Relaxed point defects in MgZn4O5 (P3m1)

Each is one defect in a periodic cell, named by the atoms that it adds and removes. Nearby atoms may have rearranged, and its site needn't be the most stable one. Unless it was free, the lattice is the bulk crystal's, which may come from another functional.

Cu in place of one Zn atom (CuMg18O90Zn71, charge +2, atomic moments summing to 0.9 μB), loosely relaxed in r2SCAN:
180
Lattice="9.7352 0 0 4.8676 8.4309 0 0 0 25.9006" pbc="T T T"
O 4.868 4.621 0.537
O 6.494 7.43 0.524
O 9.736 7.43 0.529
O 12.978 7.429 0.523
O 3.242 1.82 0.56
O 6.494 1.82 0.559
O 9.736 1.814 0.563
O 8.12 4.615 0.564
O 11.351 4.615 0.565
Zn 3.234 1.81 2.517
Zn 6.49 1.809 2.517
Zn 9.732 1.79 2.517
Zn 4.865 4.602 2.491
Zn 8.122 4.599 2.522
Zn 11.338 4.598 2.523
Zn 6.497 7.409 2.475
Zn 9.732 7.411 2.481
Zn 12.966 7.407 2.473
O 4.865 8.335 3.146
O 8.113 8.358 3.147
O 11.353 8.357 3.146
O 1.603 2.728 3.234
O 4.864 2.738 3.195
O 8.126 2.728 3.23
O 3.24 5.537 3.155
O 6.49 5.539 3.158
O 9.731 5.555 3.204
Mg 3.231 5.511 5.097
Mg 6.504 5.514 5.1
Mg 4.866 8.226 5.075
Mg 8.145 8.378 5.086
Mg 11.325 8.381 5.085
Mg 1.671 2.745 5.177
Mg 4.865 2.747 5.15
Mg 8.06 2.745 5.173
Mg 9.733 5.56 5.161
O 9.733 1.685 5.702
O 4.869 4.629 5.734
O 6.531 7.399 5.661
O 12.937 7.397 5.657
O 3.255 1.797 5.764
O 6.477 1.799 5.764
O 8.118 4.605 5.772
O 11.351 4.607 5.771
O 9.736 7.44 5.761
O 9.723 0.983 7.061
Zn 6.695 7.483 7.556
Zn 12.771 7.484 7.55
Zn 3.28 1.893 7.727
Zn 6.449 1.896 7.727
Zn 4.866 4.717 7.705
Zn 8.071 4.764 7.732
Zn 11.397 4.76 7.731
Zn 9.734 7.517 7.73
Cu 9.73 2.444 8.276
O 6.443 5.744 8.339
O 13.023 5.744 8.336
O 3.24 0.033 8.374
O 6.494 0.035 8.373
O 1.77 2.914 8.444
O 4.864 2.865 8.366
O 7.957 2.921 8.446
O 9.735 5.636 8.358
Zn 6.475 5.712 10.343
Zn 13.004 5.712 10.34
Zn 3.256 0.072 10.375
Zn 6.485 0.072 10.374
Zn 4.87 2.886 10.358
Zn 9.738 5.695 10.365
Zn 1.725 2.936 10.46
Zn 8.012 2.937 10.463
Zn 9.737 0.137 10.875
O 9.735 2.043 10.915
O 4.871 4.761 10.937
O 6.489 7.581 10.949
O 9.738 7.562 10.944
O 3.278 1.923 10.993
O 6.459 1.922 10.994
O 8.097 4.808 10.966
O 11.38 4.807 10.963
O 12.986 7.58 10.95
Zn 4.867 4.728 12.941
Zn 9.734 7.535 12.944
Zn 3.265 1.921 12.994
Zn 6.468 1.921 12.995
Zn 9.733 2.025 13.016
Zn 8.103 4.772 12.976
Zn 11.37 4.77 12.971
Zn 6.537 7.529 13.004
Zn 12.931 7.528 13.004
O 9.734 0.088 13.417
O 8.088 2.891 13.536
O 11.38 2.889 13.535
O 3.262 0.049 13.556
O 6.472 0.05 13.557
O 4.867 2.877 13.564
O 6.471 5.676 13.553
O 9.737 5.674 13.552
O 13 5.674 13.553
Zn 9.739 0.043 15.487
Zn 3.261 0.034 15.562
Zn 6.485 0.036 15.563
Zn 4.872 2.852 15.561
Zn 8.103 2.861 15.554
Zn 11.378 2.858 15.553
Zn 6.488 5.654 15.56
Zn 9.742 5.657 15.557
Zn 12.995 5.653 15.56
O 3.25 1.908 16.125
O 6.494 1.91 16.125
O 9.739 1.91 16.071
O 4.873 4.72 16.136
O 8.115 4.728 16.126
O 11.367 4.725 16.126
O 6.481 7.542 16.091
O 9.741 7.525 16.134
O 12.998 7.541 16.092
Zn 3.243 1.88 18.12
Zn 6.49 1.881 18.12
Zn 9.734 1.876 18.078
Zn 4.867 4.693 18.125
Zn 8.112 4.695 18.121
Zn 11.357 4.694 18.121
Zn 6.484 7.505 18.095
Zn 9.734 7.501 18.125
Zn 12.983 7.504 18.095
O 3.239 0.005 18.697
O 6.495 0.005 18.697
O 9.734 0.011 18.691
O 4.867 2.817 18.702
O 8.12 2.816 18.692
O 11.349 2.815 18.691
O 6.491 5.636 18.699
O 9.735 5.628 18.704
O 12.979 5.636 18.699
Zn 1.622 2.783 20.68
Zn 4.87 2.786 20.686
Zn 8.119 2.784 20.68
Zn 3.247 5.6 20.685
Zn 6.493 5.6 20.685
Zn 9.738 5.597 20.687
Zn 4.87 8.405 20.68
Zn 8.113 8.405 20.684
Zn 11.364 8.405 20.684
O 3.245 1.85 21.274
O 9.737 1.847 21.278
O 6.494 1.85 21.274
O 4.87 4.661 21.278
O 8.114 4.658 21.275
O 11.361 4.658 21.275
O 6.491 7.471 21.283
O 9.738 7.472 21.278
O 12.984 7.471 21.283
Zn 3.241 1.827 23.248
Zn 6.49 1.828 23.248
Zn 9.733 1.821 23.25
Zn 8.112 4.632 23.248
Zn 11.355 4.632 23.248
Zn 4.866 4.636 23.254
Zn 6.489 7.444 23.258
Zn 9.734 7.447 23.254
Zn 12.979 7.444 23.258
O 1.619 2.762 23.897
O 4.866 2.761 23.895
O 8.114 2.762 23.897
O 3.24 5.569 23.895
O 6.492 5.569 23.895
O 9.734 5.571 23.893
O 4.867 8.384 23.898
O 8.112 8.388 23.895
O 11.356 8.388 23.895
Mg 1.619 2.748 25.859
Mg 4.867 2.747 25.859
Mg 8.116 2.748 25.859
Mg 3.238 5.551 25.86
Mg 6.496 5.551 25.859
Mg 9.735 5.554 25.856
Mg 4.868 8.37 25.861
Mg 8.114 8.377 25.859
Mg 11.357 8.377 25.859

As in place of one O atom (AsMg18O89Zn72, charge -1), loosely relaxed in r2SCAN:
180
Lattice="9.7352 0 0 4.8676 8.4309 0 0 0 25.9006" pbc="T T T"
Mg 1.626 2.813 0.014
Mg 4.868 2.816 0.031
Mg 8.112 2.813 0.013
Mg 3.25 5.619 0.031
Mg 6.488 5.619 0.031
Mg 9.736 5.627 0.028
Mg 4.868 8.43 0.013
Mg 8.118 8.43 0.029
Mg 11.354 8.429 0.029
O 3.245 1.876 0.587
O 6.493 1.876 0.587
O 9.737 1.875 0.575
O 4.87 4.686 0.606
O 8.115 4.684 0.586
O 11.359 4.685 0.587
O 6.491 7.497 0.586
O 9.737 7.496 0.605
O 12.983 7.497 0.587
Zn 9.733 1.871 2.547
Zn 3.241 1.872 2.557
Zn 6.49 1.872 2.557
Zn 4.865 4.682 2.575
Zn 8.111 4.681 2.556
Zn 11.355 4.68 2.556
Zn 6.487 7.493 2.556
Zn 9.733 7.492 2.573
Zn 12.979 7.493 2.556
O 3.239 0.001 3.194
O 6.493 0.001 3.194
O 9.734 0.002 3.191
O 4.866 2.804 3.195
O 8.115 2.807 3.191
O 11.353 2.807 3.191
O 6.494 5.622 3.195
O 9.734 5.615 3.194
O 12.974 5.622 3.195
Mg 3.241 0.002 5.163
Mg 6.495 0.002 5.163
Mg 9.736 0.003 5.16
Mg 4.868 2.804 5.165
Mg 8.117 2.808 5.161
Mg 11.355 2.808 5.161
Mg 6.495 5.623 5.165
Mg 9.735 5.615 5.163
Mg 12.976 5.622 5.165
O 3.241 1.875 5.718
O 6.497 1.875 5.717
O 9.736 1.873 5.73
O 4.869 4.683 5.691
O 8.114 4.68 5.718
O 11.358 4.68 5.717
O 6.488 7.497 5.719
O 9.736 7.494 5.691
O 12.985 7.497 5.717
Zn 3.233 1.872 7.704
Zn 6.499 1.873 7.702
Zn 9.733 1.87 7.716
Zn 4.866 4.681 7.668
Zn 8.112 4.672 7.703
Zn 11.352 4.672 7.703
Zn 6.479 7.497 7.705
Zn 9.731 7.49 7.667
Zn 12.986 7.498 7.703
O 9.733 0.001 8.325
O 4.866 2.811 8.265
O 8.114 2.807 8.323
O 11.353 2.807 8.321
O 3.247 5.616 8.264
O 6.484 5.616 8.27
O 9.733 5.626 8.277
O 8.117 8.424 8.277
O 11.349 8.424 8.273
Zn 9.74 0.02 10.334
Zn 4.873 2.817 10.252
Zn 8.132 2.803 10.331
Zn 11.348 2.803 10.329
Zn 3.252 5.621 10.25
Zn 6.491 5.621 10.257
Zn 9.737 5.635 10.266
Zn 8.127 8.426 10.265
Zn 11.347 8.426 10.261
O 3.265 1.865 10.84
O 6.478 1.863 10.841
O 4.87 4.685 10.85
O 8.117 4.702 10.847
O 11.36 4.704 10.84
O 6.509 7.488 10.847
O 12.966 7.489 10.839
O 9.737 7.495 10.901
O 9.74 1.877 10.955
Zn 3.272 1.848 12.83
Zn 6.46 1.845 12.83
Zn 4.867 4.684 12.839
Zn 8.118 4.717 12.838
Zn 11.351 4.721 12.83
Zn 6.523 7.481 12.837
Zn 12.94 7.483 12.827
Zn 9.73 7.49 12.906
Zn 9.738 1.875 13.024
O 4.869 2.818 13.443
O 8.036 2.848 13.356
O 1.7 2.855 13.352
O 3.253 5.619 13.443
O 6.483 5.615 13.446
O 4.863 8.344 13.355
O 3.243 0.001 13.49
O 9.735 5.618 13.488
O 11.353 8.428 13.488
Zn 4.884 2.842 15.427
Zn 1.863 2.948 15.355
Zn 7.899 2.924 15.358
Zn 3.276 5.621 15.427
Zn 6.48 5.615 15.432
Zn 4.861 8.184 15.355
Zn 3.223 0.019 15.503
Zn 6.502 0.009 15.501
Zn 9.737 5.593 15.501
O 3.356 1.883 16.098
O 6.402 1.873 16.105
As 9.753 1.894 16.129
O 4.874 4.69 16.083
O 8.066 4.754 16.098
O 11.417 4.774 16.097
O 6.53 7.42 16.098
O 12.933 7.42 16.103
O 9.729 7.49 16.077
Zn 3.216 1.893 18.069
Zn 6.504 1.887 18.08
Zn 8.105 4.649 18.07
Zn 4.867 4.686 18.081
Zn 11.359 4.652 18.067
Zn 6.456 7.508 18.07
Zn 9.724 7.489 18.057
Zn 12.997 7.504 18.077
Zn 9.727 1.87 18.418
O 3.235 0.005 18.705
O 4.863 2.815 18.719
O 3.243 5.619 18.718
O 6.49 5.621 18.718
O 9.732 5.61 18.704
O 11.352 8.429 18.707
O 1.685 2.849 18.869
O 8.041 2.845 18.872
O 4.86 8.352 18.872
Zn 3.249 0.003 20.678
Zn 6.49 0.002 20.679
Zn 4.87 2.816 20.683
Zn 3.249 5.623 20.682
Zn 6.495 5.624 20.683
Zn 9.739 5.624 20.677
Zn 1.658 2.831 20.812
Zn 8.081 2.83 20.814
Zn 4.868 8.392 20.815
O 4.871 4.688 21.338
O 9.736 7.495 21.323
O 3.275 1.858 21.363
O 6.462 1.857 21.364
O 9.737 1.873 21.358
O 8.118 4.718 21.363
O 11.358 4.719 21.363
O 6.523 7.482 21.364
O 12.949 7.48 21.365
Zn 3.258 1.864 23.321
Zn 6.473 1.863 23.322
Zn 9.733 1.872 23.324
Zn 4.867 4.683 23.306
Zn 8.112 4.701 23.321
Zn 11.356 4.701 23.32
Zn 6.505 7.484 23.322
Zn 9.733 7.493 23.288
Zn 12.962 7.484 23.322
O 1.628 2.814 23.951
O 4.867 2.818 23.974
O 8.106 2.814 23.951
O 3.251 5.616 23.974
O 6.485 5.617 23.974
O 9.735 5.631 23.971
O 4.867 8.423 23.951
O 8.121 8.427 23.972
O 11.348 8.426 23.972

As in place of one O atom (AsMg18O89Zn72, charge +1, atomic moments summing to 1.4 μB), loosely relaxed in r2SCAN:
180
Lattice="9.7352 0 0 4.8676 8.4309 0 0 0 25.9006" pbc="T T T"
Mg 6.486 -0.001 0.022
Mg 9.734 0 -0.002
Mg 4.866 2.813 0.02
Mg 3.246 5.618 0.022
Mg 6.487 5.618 0.023
Mg 9.735 5.624 0.019
Mg 8.115 8.43 0.021
O 9.735 1.874 0.546
O 3.241 1.876 0.557
O 6.493 1.877 0.557
O 4.867 4.684 0.569
O 8.114 4.681 0.556
O 11.356 4.68 0.557
O 6.488 7.496 0.555
O 9.735 7.494 0.57
O 12.983 7.496 0.556
Zn 3.239 1.871 2.535
Zn 6.49 1.872 2.535
Zn 9.732 1.871 2.527
Zn 4.863 4.68 2.543
Zn 8.11 4.678 2.535
Zn 11.354 4.678 2.535
Zn 6.485 7.492 2.534
Zn 9.732 7.49 2.544
Zn 12.98 7.492 2.535
O 9.734 0 3.159
O 4.865 2.804 3.161
O 8.113 2.807 3.16
O 11.353 2.807 3.161
O 6.49 5.619 3.159
O 9.733 5.615 3.161
O 12.975 5.62 3.16
O 8.108 8.429 3.161
O 11.358 8.43 3.16
Mg 0 0.001 5.124
Mg 6.492 -0.001 5.125
Mg 1.621 2.808 5.125
Mg 4.868 2.806 5.127
Mg 8.114 2.808 5.125
Mg 6.491 5.62 5.126
Mg 9.735 5.617 5.127
Mg 12.978 5.62 5.127
Mg 8.112 8.43 5.126
O 3.243 1.873 5.69
O 6.494 1.873 5.691
O 9.736 1.873 5.696
O 4.868 4.683 5.683
O 8.113 4.681 5.691
O 11.358 4.681 5.691
O 6.489 7.494 5.69
O 9.737 7.493 5.685
O 12.983 7.495 5.691
Zn 4.864 4.679 7.65
Zn 3.233 1.871 7.658
Zn 6.496 1.87 7.659
Zn 9.731 1.869 7.663
Zn 8.109 4.673 7.659
Zn 11.353 4.672 7.659
Zn 6.481 7.493 7.658
Zn 9.734 7.492 7.65
Zn 12.983 7.495 7.659
O 9.733 0 8.307
O 4.865 2.805 8.27
O 8.113 2.806 8.308
O 11.352 2.805 8.307
O 3.243 5.617 8.272
O 6.486 5.616 8.275
O 9.733 5.619 8.274
O 8.111 8.426 8.277
O 11.355 8.426 8.285
Zn 4.872 2.815 10.236
Zn 3.251 5.623 10.238
Zn 6.488 5.621 10.243
Zn 9.738 5.633 10.239
Zn 8.122 8.429 10.243
Zn 9.739 0.008 10.283
Zn 8.121 2.809 10.284
Zn 11.354 2.808 10.282
Zn 11.356 8.429 10.253
O 3.255 1.87 10.881
O 6.483 1.871 10.884
O 9.737 1.874 10.939
O 4.867 4.683 10.882
O 8.117 4.697 10.877
O 11.359 4.695 10.878
O 6.501 7.492 10.883
O 9.736 7.495 10.908
O 12.977 7.49 10.888
Zn 3.272 1.847 12.837
Zn 6.459 1.854 12.845
Zn 4.855 4.675 12.848
Zn 8.112 4.718 12.835
Zn 11.347 4.723 12.833
Zn 6.517 7.477 12.842
Zn 12.952 7.479 12.849
Zn 9.719 1.864 12.915
Zn 9.734 7.495 12.883
O 3.241 0 13.519
O 6.492 0.001 13.519
O 1.651 2.828 13.455
O 4.86 2.811 13.518
O 8.069 2.836 13.455
O 3.243 5.614 13.514
O 6.474 5.611 13.492
O 9.732 5.619 13.517
O 4.869 8.385 13.479
Zn 1.948 3.019 15.35
Zn 7.91 3.015 15.391
Zn 4.929 8.145 15.419
Zn 6.509 0.013 15.498
Zn 4.897 2.823 15.489
Zn 3.274 5.641 15.485
Zn 6.464 5.608 15.462
Zn 9.728 5.645 15.499
Zn 8.125 8.42 15.501
O 3.297 1.878 16.129
O 6.483 1.89 16.13
O 4.86 4.679 16.128
O 8.08 4.789 16.145
O 11.386 4.753 16.133
O 6.565 7.414 16.148
O 9.76 7.516 16.124
O 12.975 7.471 16.136
As 9.757 1.899 16.246
Zn 3.239 1.869 18.13
Zn 6.485 1.877 18.128
Zn 4.862 4.683 18.126
Zn 8.099 4.687 18.124
Zn 11.349 4.684 18.128
Zn 6.484 7.477 18.127
Zn 9.732 7.495 18.111
Zn 12.978 7.484 18.13
O 6.494 0.004 18.717
Zn 9.72 1.844 18.695
O 4.86 2.808 18.723
O 6.478 5.609 18.746
O 9.729 5.618 18.72
O 12.973 5.611 18.73
O 8.104 8.43 18.72
O 1.652 2.829 18.816
O 8.066 2.836 18.827
O 4.864 8.351 18.848
Zn 6.483 -0.001 20.709
Zn 4.867 2.818 20.712
Zn 3.247 5.62 20.716
Zn 6.486 5.621 20.728
Zn 9.733 5.633 20.71
Zn 8.12 8.428 20.711
Zn 1.676 2.843 20.832
Zn 8.055 2.847 20.836
Zn 4.868 8.359 20.848
O 3.268 1.86 21.341
O 6.464 1.86 21.344
O 9.733 1.872 21.27
O 4.864 4.684 21.332
O 8.116 4.715 21.349
O 11.352 4.712 21.341
O 9.736 7.497 21.324
O 12.947 7.48 21.35
O 6.522 7.483 21.354
Zn 3.257 1.863 23.33
Zn 6.469 1.861 23.333
Zn 9.73 1.871 23.308
Zn 4.863 4.681 23.322
Zn 8.111 4.702 23.336
Zn 11.354 4.701 23.331
Zn 6.505 7.482 23.34
Zn 9.731 7.493 23.313
Zn 12.955 7.48 23.337
O 4.864 2.814 23.946
O 8.109 2.809 23.911
O 11.353 2.809 23.911
O 3.246 5.614 23.949
O 9.734 5.628 23.946
O 8.117 8.429 23.948
O 11.347 8.427 23.949
O 14.598 8.428 23.911
O 6.482 5.614 23.95
Mg 1.621 2.81 25.898
Mg 8.112 2.81 25.898

As in place of one O atom (AsMg18O89Zn72, charge +3), loosely relaxed in r2SCAN:
180
Lattice="9.7352 0 0 4.8676 8.4309 0 0 0 25.9006" pbc="T T T"
Mg 4.837 2.798 0.042
Mg 8.069 2.796 0.009
Mg 6.453 5.595 0.049
Mg 9.7 5.608 0.047
Mg 12.955 5.594 0.044
Mg 8.087 8.403 0.049
Mg 11.324 8.409 0.041
Mg 14.572 8.394 0.007
O 3.197 1.863 0.517
O 9.71 1.855 0.479
O 11.325 4.643 0.517
O 12.952 7.473 0.55
O 6.461 1.856 0.551
O 4.837 4.663 0.572
O 8.082 4.66 0.554
O 6.457 7.473 0.552
O 9.708 7.476 0.571
Zn 3.211 1.86 2.513
Zn 6.468 1.86 2.537
Zn 9.719 1.864 2.483
Zn 4.842 4.668 2.547
Zn 8.088 4.666 2.54
Zn 11.329 4.661 2.513
Zn 6.461 7.479 2.539
Zn 9.714 7.481 2.548
Zn 12.958 7.481 2.537
O 9.713 0.001 3.132
O 4.838 2.788 3.14
O 8.103 2.789 3.132
O 11.33 2.794 3.135
O 6.469 5.607 3.148
O 9.716 5.602 3.141
O 12.947 5.605 3.139
O 8.087 8.422 3.138
O 11.34 8.419 3.147
Mg 0.004 0.007 5.108
Mg 3.248 0.004 5.115
Mg 6.496 0.003 5.118
Mg 1.625 2.812 5.111
Mg 4.87 2.808 5.118
Mg 8.121 2.81 5.109
Mg 3.245 5.622 5.116
Mg 6.494 5.622 5.121
Mg 9.741 5.618 5.118
O 3.247 1.877 5.682
O 6.499 1.878 5.68
O 9.741 1.877 5.683
O 4.871 4.685 5.676
O 8.118 4.683 5.68
O 11.364 4.684 5.685
O 6.493 7.499 5.678
O 9.741 7.496 5.676
O 12.988 7.499 5.679
Zn 6.513 1.878 7.648
Zn 9.752 1.882 7.648
Zn 4.883 4.692 7.646
Zn 8.126 4.686 7.649
Zn 6.499 7.503 7.647
Zn 9.751 7.503 7.646
Zn 12.997 7.51 7.647
Zn 3.258 1.883 7.65
Zn 11.373 4.689 7.654
O 0.017 0.013 8.286
O 3.26 0.006 8.27
O 6.507 0.009 8.283
O 1.637 2.818 8.284
O 4.89 2.818 8.267
O 8.132 2.817 8.287
O 3.265 5.636 8.268
O 6.507 5.63 8.277
O 9.748 5.631 8.271
Zn 0.041 0.033 10.243
Zn 3.284 0.013 10.229
Zn 6.529 0.024 10.245
Zn 1.658 2.834 10.245
Zn 4.926 2.839 10.225
Zn 8.156 2.833 10.245
Zn 6.531 5.647 10.239
Zn 3.299 5.663 10.225
Zn 9.765 5.654 10.23
O 3.297 1.896 10.844
O 11.403 4.724 10.845
O 6.537 1.899 10.897
O 9.775 1.9 10.916
O 4.908 4.708 10.874
O 8.154 4.708 10.894
O 6.528 7.523 10.894
O 9.776 7.522 10.893
O 13.027 7.529 10.898
Zn 3.356 1.864 12.78
Zn 6.566 1.905 12.85
Zn 4.926 4.718 12.827
Zn 8.173 4.729 12.847
Zn 11.403 4.799 12.78
Zn 6.55 7.53 12.847
Zn 13.048 7.555 12.849
Zn 9.795 1.911 12.867
Zn 9.802 7.537 12.852
O 1.729 2.878 13.39
O 3.302 0.034 13.502
O 6.557 0.041 13.524
O 4.93 2.844 13.492
O 3.308 5.666 13.486
O 6.538 5.653 13.491
O 9.79 5.661 13.508
O 0.07 0.05 13.581
O 8.183 2.853 13.561
Zn 2.091 3.127 15.219
Zn 5.005 2.851 15.44
Zn 6.513 5.636 15.443
Zn 3.364 5.742 15.435
Zn 3.317 0.001 15.46
Zn 6.565 0.05 15.485
Zn 8.076 3.027 15.49
Zn 9.766 5.705 15.469
Zn 5.016 8.291 15.519
O 3.356 1.922 16.044
O 6.591 1.933 16.144
O 4.9 4.703 16.115
O 11.462 4.818 16.054
O 9.818 7.562 16.141
O 8.14 4.834 16.159
O 6.629 7.443 16.158
O 13.06 7.558 16.155
As 10.074 2.062 16.549
Zn 3.24 1.799 18.024
O 11.046 2.633 18.048
Zn 11.291 4.714 18.025
Zn 6.436 1.861 18.129
Zn 4.838 4.667 18.1
Zn 8.07 4.681 18.123
Zn 6.466 7.443 18.123
Zn 12.938 7.437 18.134
Zn 9.714 7.484 18.115
O 4.771 2.781 18.702
O 12.908 5.537 18.71
O 9.711 5.596 18.721
O 8.073 8.424 18.719
O 11.345 8.423 18.735
O 6.444 5.581 18.763
O 7.989 2.844 18.864
O 4.834 8.257 18.89
Zn 9.528 1.719 19.069
Zn 4.792 2.788 20.696
Zn 6.435 5.587 20.745
Zn 9.684 5.618 20.71
Zn 12.927 5.562 20.7
Zn 8.078 8.387 20.709
Zn 11.3 8.397 20.729
Zn 7.903 2.885 20.906
Zn 4.821 8.197 20.923
O 9.642 1.813 21.143
O 3.207 1.818 21.336
Zn 11.312 2.781 21.335
O 4.81 4.647 21.322
O 11.291 4.675 21.336
O 9.687 7.469 21.327
O 6.375 1.824 21.361
O 8.078 4.72 21.385
O 6.507 7.44 21.391
O 12.871 7.411 21.372
Zn 4.826 4.658 23.322
Zn 9.697 7.469 23.32
Zn 3.272 1.794 23.378
Zn 6.4 1.826 23.365
Zn 9.608 1.795 23.389
Zn 8.064 4.695 23.385
Zn 11.303 4.738 23.377
Zn 6.486 7.433 23.388
Zn 12.896 7.432 23.375
O 11.286 2.764 23.756
O 8.045 2.786 23.895
O 14.556 8.375 23.892
O 4.817 2.802 23.957
O 6.43 5.577 23.968
O 9.685 5.613 23.962
O 12.948 5.572 23.959
O 8.085 8.387 23.965
O 11.306 8.399 23.957
Mg 11.326 2.788 25.831

As in place of one O atom (AsMg18O89Zn72, atomic moments summing to 0.7 μB), loosely relaxed in r2SCAN:
180
Lattice="9.7352 0 0 4.8676 8.4309 0 0 0 25.9006" pbc="T T T"
Mg -0.001 -0.001 0.005
Mg 3.249 0 0.021
Mg 6.487 -0.001 0.023
Mg 1.623 2.812 0.007
Mg 4.866 2.815 0.022
Mg 8.111 2.812 0.004
Mg 3.247 5.619 0.022
Mg 6.487 5.62 0.023
Mg 9.736 5.626 0.021
O 3.243 1.876 0.572
O 6.492 1.877 0.571
O 9.735 1.875 0.562
O 4.868 4.686 0.582
O 8.114 4.683 0.57
O 11.358 4.684 0.572
O 6.489 7.497 0.571
O 9.736 7.496 0.583
O 12.982 7.496 0.571
Zn 3.241 1.87 2.543
Zn 6.488 1.871 2.543
Zn 9.732 1.871 2.536
Zn 8.11 4.68 2.542
Zn 11.355 4.68 2.543
Zn 6.487 7.492 2.542
Zn 9.732 7.491 2.55
Zn 12.979 7.491 2.543
Zn 4.865 4.681 2.55
O 9.734 0 3.171
O 4.866 2.805 3.174
O 8.113 2.807 3.171
O 11.354 2.807 3.171
O 6.491 5.62 3.172
O 9.733 5.616 3.173
O 12.976 5.62 3.174
O 8.109 8.43 3.174
O 11.359 8.43 3.172
Mg 0 0.001 5.135
Mg 6.494 -0.001 5.136
Mg 1.621 2.807 5.135
Mg 4.868 2.805 5.139
Mg 8.115 2.807 5.135
Mg 3.244 5.62 5.14
Mg 6.492 5.62 5.138
Mg 9.736 5.616 5.137
Mg 8.111 8.43 5.138
O 3.243 1.873 5.694
O 6.495 1.873 5.695
O 9.736 1.872 5.704
O 4.869 4.682 5.685
O 8.114 4.68 5.694
O 11.358 4.68 5.693
O 6.489 7.494 5.695
O 9.737 7.493 5.685
O 12.984 7.495 5.695
Zn 3.233 1.87 7.667
Zn 6.499 1.869 7.669
Zn 9.732 1.869 7.678
Zn 4.866 4.677 7.654
Zn 8.11 4.671 7.667
Zn 11.355 4.671 7.666
Zn 6.478 7.493 7.669
Zn 9.735 7.491 7.653
Zn 12.986 7.495 7.669
O 9.733 0 8.307
O 4.867 2.805 8.26
O 8.114 2.806 8.306
O 11.353 2.805 8.302
O 3.246 5.615 8.26
O 6.486 5.614 8.265
O 9.733 5.62 8.261
O 8.113 8.423 8.264
O 11.355 8.424 8.273
Zn 4.874 2.816 10.234
Zn 3.256 5.62 10.235
Zn 6.486 5.615 10.24
Zn 9.737 5.636 10.234
Zn 8.126 8.421 10.238
Zn 11.353 8.424 10.25
Zn 9.739 0.012 10.298
Zn 8.126 2.801 10.297
Zn 11.348 2.799 10.292
O 3.262 1.863 10.843
O 8.118 4.698 10.848
O 11.358 4.697 10.837
O 6.479 1.864 10.862
O 9.737 1.872 10.938
O 4.867 4.68 10.873
O 6.507 7.486 10.854
O 9.737 7.493 10.902
O 12.971 7.485 10.862
Zn 3.276 1.841 12.813
Zn 6.455 1.852 12.837
Zn 8.114 4.72 12.82
Zn 11.343 4.729 12.805
Zn 6.521 7.474 12.829
Zn 12.944 7.474 12.839
Zn 4.853 4.673 12.854
Zn 9.734 7.494 12.894
Zn 9.721 1.865 12.959
O 1.677 2.843 13.363
O 8.048 2.846 13.399
O 4.866 8.357 13.393
O 3.241 0 13.505
O 6.49 0.001 13.509
O 4.858 2.806 13.502
O 6.476 5.609 13.473
O 9.732 5.618 13.503
O 12.973 5.61 13.495
Zn 1.887 2.99 15.291
Zn 7.917 3.013 15.358
Zn 4.927 8.201 15.365
Zn 3.242 0.003 15.504
Zn 6.521 0.018 15.505
Zn 4.88 2.817 15.488
Zn 3.266 5.638 15.482
Zn 6.454 5.624 15.457
Zn 9.728 5.631 15.504
O 3.277 1.891 16.118
O 6.475 1.898 16.118
O 4.858 4.679 16.113
O 11.388 4.739 16.119
O 8.066 4.794 16.132
O 6.548 7.427 16.134
O 9.756 7.518 16.101
O 12.986 7.469 16.12
As 9.733 1.894 16.209
Zn 3.211 1.882 18.125
Zn 6.501 1.892 18.123
Zn 4.858 4.685 18.118
Zn 8.095 4.666 18.115
Zn 11.343 4.659 18.122
Zn 6.462 7.498 18.118
Zn 9.732 7.495 18.094
Zn 12.997 7.501 18.12
Zn 9.704 1.857 18.505
O 3.238 0.001 18.713
O 6.491 0.006 18.711
O 4.853 2.807 18.718
O 6.475 5.618 18.731
O 9.725 5.62 18.713
O 12.966 5.616 18.721
O 1.662 2.839 18.862
O 8.035 2.854 18.878
O 4.861 8.347 18.88
Zn 3.248 0.002 20.699
Zn 6.489 0.004 20.697
Zn 4.867 2.814 20.7
Zn 6.488 5.624 20.702
Zn 9.734 5.628 20.698
Zn 12.979 5.624 20.701
Zn 1.659 2.833 20.829
Zn 8.075 2.837 20.835
Zn 4.869 8.387 20.837
O 9.735 1.875 21.339
O 4.864 4.686 21.33
O 9.736 7.499 21.319
O 3.271 1.859 21.357
O 6.46 1.859 21.358
O 8.115 4.722 21.359
O 11.353 4.717 21.356
O 6.522 7.482 21.36
O 12.948 7.481 21.359
Zn 3.256 1.864 23.328
Zn 6.469 1.862 23.327
Zn 9.732 1.873 23.327
Zn 4.865 4.683 23.31
Zn 8.111 4.704 23.328
Zn 11.354 4.701 23.327
Zn 6.504 7.484 23.329
Zn 9.733 7.494 23.296
Zn 12.959 7.483 23.328
O 1.624 2.814 23.937
O 8.104 2.814 23.933
O 4.864 8.424 23.934
O 4.864 2.818 23.96
O 3.249 5.615 23.96
O 6.481 5.617 23.96
O 9.734 5.632 23.958
O 8.119 8.427 23.958
O 11.347 8.426 23.96
